Relaxed surfaces of RbBaHfTaO6 (Cmcm)

Miller indices refer to the conventional cell with roughly a = 4.0 Å, b = 35.9 Å, c = 4.1 Å. A slab's termination, or an adsorbate's site, needn't be the most stable one. Unless it was free, the lattice is the bulk crystal's, which may come from another functional.

A (010) slab (2 Ba, 2 Hf, 12 O, 2 Rb and 2 Ta atoms), relaxed in r2SCAN:
20
Lattice="4.0554 0 0 0 4.0872 0 0 0 31.2951" pbc="T T F"
Rb 0 3.065 7.959
O 2.028 1.022 8.31
Ta 2.028 1.022 10.146
O 0 1.022 10.289
O 2.028 3.065 10.318
O 2.028 1.022 12.286
Ba 0 3.065 12.316
O 0 1.022 14.138
Hf 2.028 1.022 14.393
O 2.028 3.065 14.725
O 2.028 1.022 16.57
Hf 2.028 3.065 16.902
O 0 3.065 17.157
Ba 0 1.022 18.979
O 2.028 3.065 19.009
O 2.028 1.022 20.977
O 0 3.065 21.006
Ta 2.028 3.065 21.15
O 2.028 3.065 22.985
Rb 0 1.022 23.336

A (110) slab (6 Ba, 6 Hf, 36 O, 6 Rb and 6 Ta atoms), relaxed in r2SCAN:
60
Lattice="4.0872 0 0 0 18.1113 0 0 0 27.6522" pbc="T T F"
O 1.022 1.995 7.766
Ba 3.065 3.558 7.815
O 1.022 5.54 8.198
Rb 3.065 8.003 8.445
O 3.065 11.149 8.866
O 3.065 14.899 9.355
Ta 3.065 12.85 9.507
O 1.022 12.999 9.476
O 1.022 17.224 9.548
Hf 1.022 1.304 9.582
O 3.065 0.905 9.65
Hf 3.065 16.836 9.864
O 1.022 3.377 10.064
Ta 1.022 5.505 10.054
O 3.065 5.314 10.191
O 1.022 7.351 10.373
Rb 1.022 10.338 10.916
O 3.065 12.659 11.369
Ba 1.022 14.628 11.67
O 3.065 16.466 11.73
O 1.022 1.22 11.768
Ba 3.065 3.139 11.917
O 1.022 5.139 12.292
Rb 3.065 7.435 12.482
O 3.065 10.391 13.06
O 1.022 12.402 13.381
Ta 3.065 12.178 13.471
O 3.065 14.369 13.593
Hf 1.022 0.804 13.673
O 1.022 16.727 13.772
O 3.065 0.477 13.88
Hf 3.065 16.399 13.979
O 1.022 2.835 14.059
Ta 1.022 5.025 14.181
O 3.065 4.801 14.271
O 1.022 6.812 14.592
Rb 1.022 9.768 15.17
O 3.065 12.064 15.36
Ba 1.022 14.064 15.735
O 1.022 0.737 15.922
O 3.065 15.983 15.885
Ba 3.065 2.576 15.982
O 1.022 4.544 16.283
Rb 3.065 6.865 16.736
O 3.065 9.853 17.279
O 1.022 11.889 17.461
Ta 3.065 11.698 17.599
O 3.065 13.826 17.588
Hf 1.022 0.367 17.788
O 1.022 16.298 18.002
Ta 1.022 4.354 18.145
Hf 3.065 15.899 18.07
O 3.065 18.091 18.104
O 3.065 4.204 18.177
O 1.022 2.304 18.297
O 1.022 6.054 18.786
Rb 1.022 9.2 19.207
O 3.065 11.663 19.454
Ba 1.022 13.645 19.837
O 3.065 15.208 19.886

A (112) slab (12 Ba, 12 Hf, 72 O, 12 Rb and 12 Ta atoms), relaxed in r2SCAN:
120
Lattice="9.0825 0 0 1.8108 18.0205 0 0 0 26.6833" pbc="T T F"
O 6.594 5.711 7.483
O 5.374 11.76 7.723
Ba 5.29 3.688 7.916
Rb 4.892 7.813 7.888
O 8.163 2.543 8.099
O 9.345 5.733 8.328
O 5.34 14.911 8.253
O 3.207 0.786 8.695
O 9.451 12.822 8.815
Ta 4.885 13.087 8.798
O 9.499 16.993 8.774
O 3.422 5.28 8.916
Hf 4.843 16.863 8.898
Hf 7.53 0.968 8.95
Ta 7.661 6.029 8.985
Rb 7.748 10.606 9.061
O 7.525 7.832 9.245
Ba 1.238 3.651 9.397
O 5.794 1.57 9.498
O 3.205 12.797 9.547
Ba 7.958 14.776 9.474
O 3.191 16.521 9.662
Rb 1.397 7.86 9.809
O 5.962 5.252 10.025
O 5.972 12.904 10.3
O 1.383 10.707 10.431
Ta 1.287 12.543 10.365
O 5.946 16.957 10.491
O 8.561 0.875 10.613
Hf 3.998 1.315 10.57
Ta 4.087 5.53 10.636
Hf 10.422 16.626 10.591
O 4.097 3.301 10.725
O 4.118 7.373 10.727
O 10.504 14.647 10.707
O 8.529 5.271 10.825
Rb 4.044 10.365 11.253
O 2.226 1.369 11.438
O 8.638 12.733 11.405
O 8.611 16.482 11.473
Ba 6.826 3.353 11.64
O 2.246 5.327 11.574
Ba 4.028 14.638 11.658
Rb 6.756 7.772 11.911
O 6.79 10.689 12.002
Ta 6.882 12.494 12.335
O 5.007 0.847 12.375
Hf 0.466 1.173 12.419
O 2.322 12.644 12.398
O 6.793 14.629 12.359
Hf 6.825 16.695 12.429
O 2.28 17.006 12.414
O 0.441 3.232 12.471
Ta 9.561 5.487 12.524
O 4.986 5.3 12.648
O 9.518 7.318 12.606
Rb 9.554 10.252 13.052
O 5.029 12.59 13.133
Ba 9.591 14.533 13.333
O 5.003 16.5 13.301
O 7.729 1.335 13.382
Ba 3.142 3.303 13.351
O 7.704 5.245 13.55
Rb 3.178 7.583 13.631
O 7.746 12.536 14.035
O 3.214 10.518 14.078
Ta 3.172 12.348 14.159
O 3.209 14.604 14.212
O 1.37 0.829 14.269
Hf 5.908 1.141 14.255
O 5.94 3.206 14.324
O 1.328 5.191 14.285
Ta 5.85 5.342 14.349
Hf 3.184 16.663 14.264
O 7.726 16.989 14.308
O 5.943 7.147 14.681
Rb 5.977 10.063 14.772
Ba 8.704 3.198 15.025
Ba 5.907 14.483 15.044
O 1.404 12.509 15.109
O 4.121 1.354 15.21
O 10.507 16.467 15.246
O 4.095 5.102 15.279
Rb 8.689 7.471 15.43
O 4.204 12.564 15.858
O 2.229 3.188 15.976
O 8.614 10.463 15.957
Ta 8.646 12.306 16.047
O 8.636 14.535 15.958
Hf 2.311 1.209 16.093
Hf 8.735 16.521 16.113
O 4.172 16.96 16.07
O 6.786 0.878 16.193
Ta 2.363 5.292 16.318
O 2.267 7.129 16.252
O 6.76 4.932 16.383
O 6.771 12.583 16.658
Rb 2.253 9.976 16.875
O 0.459 1.314 17.022
O 9.528 5.038 17.137
Ba 4.774 3.059 17.209
O 6.939 16.266 17.186
Ba 2.413 14.185 17.286
O 5.207 10.004 17.439
Rb 4.985 7.23 17.623
Ta 5.071 11.807 17.699
Hf 5.202 16.868 17.733
Hf 7.889 0.973 17.785
O 9.31 12.556 17.767
O 3.234 0.843 17.91
Ta 7.848 4.749 17.885
O 3.281 5.014 17.868
O 9.526 17.05 17.988
O 7.393 2.925 18.43
O 3.387 12.103 18.356
O 4.569 15.292 18.584
Rb 7.841 10.023 18.796
Ba 7.443 14.147 18.768
O 7.358 6.076 18.96
O 6.138 12.125 19.2

A (001) slab (6 Ba, 6 Hf, 36 O, 6 Rb and 6 Ta atoms), relaxed in r2SCAN:
60
Lattice="4.0554 0 0 -2.0277 17.9974 0 0 0 26.1181" pbc="T T F"
O 2.028 1.321 7.499
Rb 0 10.209 7.767
Hf 0 1.25 7.883
O 0 7.19 7.933
O 2.028 12.945 7.857
Ba 0 14.896 7.916
O 2.028 17.13 7.911
O 0 3.332 8.129
O 2.028 5.262 8.137
Ta 0 5.393 8.29
O 2.028 10.729 9.695
Ta 2.028 12.595 9.692
O 0 1.037 9.907
O 0 12.766 9.851
O 2.028 14.745 9.9
O 0 16.561 9.946
Hf 2.028 16.831 9.901
Ba 2.028 3.252 10.031
Rb 2.028 7.668 10.044
O 0 5.351 10.154
Rb 0 10.34 11.841
O 2.028 12.704 11.917
Ba 0 14.709 11.93
O 2.028 1.457 12.025
O 2.028 17.104 12.013
Hf 0 1.254 12.076
O 0 3.34 12.125
O 2.028 5.324 12.162
O 0 7.328 12.178
Ta 0 5.488 12.288
Ta 2.028 12.509 13.83
O 2.028 10.669 13.94
O 0 12.673 13.956
O 2.028 14.657 13.993
Hf 2.028 16.743 14.042
O 0 0.893 14.105
O 0 16.541 14.093
Ba 2.028 3.289 14.188
O 0 5.293 14.201
Rb 2.028 7.657 14.277
O 2.028 12.646 15.964
Rb 0 10.33 16.074
Ba 0 14.745 16.087
Hf 0 1.167 16.217
O 2.028 1.436 16.172
O 0 3.253 16.218
O 2.028 16.96 16.212
O 2.028 5.231 16.267
Ta 0 5.403 16.426
O 0 7.268 16.423
Ta 2.028 12.604 17.828
O 0 12.735 17.981
O 2.028 14.665 17.989
O 0 0.867 18.207
Ba 2.028 3.102 18.202
O 2.028 10.807 18.185
Hf 2.028 16.748 18.235
O 0 5.053 18.261
Rb 2.028 7.788 18.351
O 0 16.676 18.619

A (130) slab (6 Ba, 6 Hf, 36 O, 6 Rb and 6 Ta atoms), relaxed in r2SCAN:
60
Lattice="4.0872 0 0 0 18.9977 0 0 0 28.2827" pbc="T T F"
O 3.065 12.859 7.687
Ta 3.065 14.257 8.804
O 1.022 2.565 8.863
O 1.022 14.371 8.881
O 3.065 16.259 9.052
Ba 3.065 4.027 9.242
Rb 1.022 11.518 9.242
O 1.022 18.363 9.918
O 1.022 5.841 10.137
Hf 3.065 17.923 10.119
O 3.065 1.086 10.432
Hf 1.022 1.455 10.467
O 3.065 13.513 10.55
Rb 3.065 7.964 10.872
Ba 1.022 15.313 11.366
O 1.022 3.316 11.457
O 3.065 10.84 11.552
O 3.065 17.063 11.822
Ta 1.022 5.341 11.932
O 3.065 5.145 12.017
Ta 3.065 12.47 12.4
O 1.022 12.71 12.399
O 1.022 0.816 12.549
O 1.022 7.062 12.667
O 3.065 14.574 13.126
Ba 3.065 2.642 13.206
Rb 1.022 9.794 13.598
O 1.022 16.807 13.869
Hf 3.065 16.446 13.989
O 1.022 4.493 14.058
O 3.065 11.907 14.224
Hf 1.022 18.952 14.294
O 3.065 18.592 14.414
Rb 3.065 6.607 14.684
Ba 1.022 13.759 15.077
O 1.022 1.826 15.157
O 3.065 9.339 15.616
O 3.065 15.585 15.734
O 3.065 3.691 15.884
Ta 1.022 3.93 15.882
O 1.022 11.256 16.266
Ta 3.065 11.06 16.35
O 1.022 18.335 16.46
O 1.022 5.56 16.731
O 3.065 13.085 16.826
Ba 3.065 1.088 16.917
Rb 1.022 8.437 17.411
O 1.022 2.887 17.733
Hf 3.065 14.945 17.815
O 1.022 15.315 17.851
O 3.065 10.56 18.146
Hf 1.022 17.476 18.164
O 3.065 17.035 18.365
Rb 3.065 4.882 19.041
Ba 1.022 12.373 19.041
O 1.022 0.141 19.23
O 3.065 2.03 19.402
O 3.065 13.836 19.419
Ta 1.022 2.143 19.479
O 1.022 3.542 20.596

A (021) slab (6 Ba, 6 Hf, 36 O, 6 Rb and 6 Ta atoms), relaxed in r2SCAN:
60
Lattice="4.0554 0 0 -2.0277 18.4557 0 0 0 29.1143" pbc="T T F"
O 0 6.27 7.654
O 2.028 4.506 8.417
Ta 0 4.683 8.5
O 2.028 0.532 8.847
O 0 2.648 8.924
Hf 0 0.623 9.236
Rb 2.028 7.364 9.315
O 2.028 17.034 9.888
O 0 5.21 10.303
Ba 0 15.086 10.389
Ba 2.028 3.17 10.77
O 2.028 13.139 10.899
O 0 1.004 11.246
Rb 0 10.849 11.33
O 0 7.752 11.665
Hf 2.028 17.379 11.883
O 0 17.129 11.982
O 2.028 5.803 12.212
Ta 0 6.008 12.268
O 2.028 15.386 12.467
O 0 3.863 12.752
Ta 2.028 13.314 12.77
O 0 13.484 12.877
O 2.028 2.008 13.163
O 2.028 11.496 13.215
Hf 0 1.849 13.266
Rb 2.028 8.572 13.769
O 2.028 18.218 13.811
O 0 6.335 14.175
Ba 0 15.875 14.416
Ba 2.028 4.391 14.698
O 2.028 13.931 14.939
O 0 2.048 15.303
Rb 0 11.694 15.345
Hf 2.028 18.417 15.848
O 0 8.77 15.9
O 0 18.258 15.951
O 2.028 6.782 16.237
Ta 0 6.952 16.345
O 2.028 16.403 16.362
O 0 4.88 16.647
Ta 2.028 14.258 16.847
O 0 14.463 16.903
O 2.028 3.137 17.132
Hf 0 2.887 17.231
O 2.028 12.514 17.45
Rb 2.028 9.417 17.785
O 0 0.806 17.868
O 0 7.127 18.215
Ba 0 17.096 18.344
Ba 2.028 5.18 18.725
O 2.028 15.056 18.811
O 0 3.232 19.226
Rb 0 12.902 19.799
Hf 0 1.187 19.878
O 2.028 17.618 20.191
O 2.028 1.279 20.267
Ta 2.028 15.583 20.615
O 0 15.76 20.697
O 2.028 13.996 21.46

A (221) slab (12 Ba, 12 Hf, 72 O, 12 Rb and 12 Ta atoms), relaxed in r2SCAN with the first 47 atoms held:
120
Lattice="9.1252 0 0 0.9012 18.0889 0 0 0 27.6786" pbc="T T F"
Ba 9.111 3.543 11.799
O 7.28 12.926 11.765
O 4.548 1.146 12.041
Rb 2.718 10.567 12.003
O 2.718 7.62 12.3
O 0.887 16.817 12.285
Hf 5.45 17.069 12.26
O 7.28 5.648 12.499
Ta 2.718 5.789 12.485
O 5.45 14.972 12.471
O 2.718 3.664 12.7
Ta 5.45 12.847 12.686
O 0.887 12.988 12.671
Hf 2.718 1.567 12.911
O 7.28 1.819 12.886
O 5.45 11.016 12.87
O 3.619 17.49 13.13
Rb 5.45 8.069 13.168
O 0.887 5.71 13.406
Ba 8.181 15.093 13.372
Ba 5.45 3.725 13.606
O 3.619 13.109 13.572
O 0.887 1.328 13.848
Rb 8.181 10.749 13.81
O 8.181 7.802 14.108
O 6.351 16.999 14.092
Hf 1.788 17.252 14.067
O 3.619 5.83 14.307
Ta 8.181 5.972 14.292
O 1.788 15.154 14.279
O 8.181 3.847 14.507
Ta 1.788 13.029 14.493
O 6.351 13.171 14.479
Hf 8.181 1.749 14.719
O 3.619 2.001 14.693
O 1.788 11.199 14.678
O 9.083 17.673 14.937
Rb 1.788 8.251 14.975
O 6.351 5.892 15.213
Ba 4.52 15.276 15.179
Ba 1.788 3.907 15.414
O 9.083 13.291 15.379
Rb 4.52 10.932 15.618
O 6.351 1.511 15.656
O 4.52 7.984 15.915
O 2.689 17.182 15.9
Hf 7.252 17.434 15.874
O 5.22 16.421 7.338
Ba 2.949 15.994 7.399
O 1.292 6.153 7.78
O 3.913 13.541 7.952
Rb 0.584 10.501 8.195
O 2.804 0.61 8.416
O 1.003 3.155 8.746
Hf 5.6 17.664 8.799
O 3.488 10.583 8.877
Ta 0.721 5.012 9.029
O 7.512 16.764 8.963
O 8.135 12.478 9.146
Ba 6.47 14.466 9.127
O 5.454 1.371 9.312
Rb 3.537 7.615 9.332
Ta 3.452 12.372 9.283
O 1.57 17.086 9.28
Hf 1.091 1.001 9.356
O 8.121 5.33 9.717
Ba 3.772 3.091 9.835
O 1.762 12.804 9.901
O 8.283 0.994 10.195
O 6.234 7.266 10.177
Rb 6.386 10.283 10.212
O 4.805 16.632 10.292
Hf 8.984 16.805 10.371
O 1.798 5.404 10.521
O 9 14.788 10.581
O 4.616 12.736 10.718
O 6.31 3.576 10.754
Ta 8.958 12.656 10.832
Ta 6.39 5.555 10.865
O 1.865 1.627 10.988
O 9.172 10.791 10.991
Hf 6.496 1.378 11.109
O 4.502 5.5 11.393
Rb 9.101 7.946 11.492
O 7.333 17.444 11.489
Ba 2.613 15 11.608
O 9.164 6.027 15.965
O 4.598 4.019 16.137
O 7.375 15.403 16.111
Ta 4.527 6.139 16.266
O 2.71 13.356 16.32
O 7.354 11.319 16.447
O 9.086 2.128 16.46
Ta 7.421 13.151 16.469
Hf 4.559 2.049 16.667
O 2.629 5.961 16.762
O 5.471 17.848 16.832
Rb 7.195 8.313 17.047
O 5.481 13.335 17.198
O 2.634 1.611 17.433
Hf 3.568 17.69 17.533
Ba 9.68 15.584 17.581
O 8.382 17.826 17.635
Ba 7.086 4.231 17.923
O 5.286 6.175 17.937
Ta 0.983 6.535 17.906
O 1.248 8.346 17.912
Ta 3.778 13.692 17.863
O 8.321 13.46 18.023
Hf 8.919 1.074 18.12
Rb 0.808 11.15 18.065
O 3.639 15.551 18.064
O 4.998 2.632 18.461
O 8.4 6.293 18.535
O 1.976 17.764 18.73
O 3.158 12.633 19.151
O 8.946 2.548 19.305
O 1.935 5.783 19.327
Ba 2.614 3.352 19.429
Rb 3.757 7.87 19.378
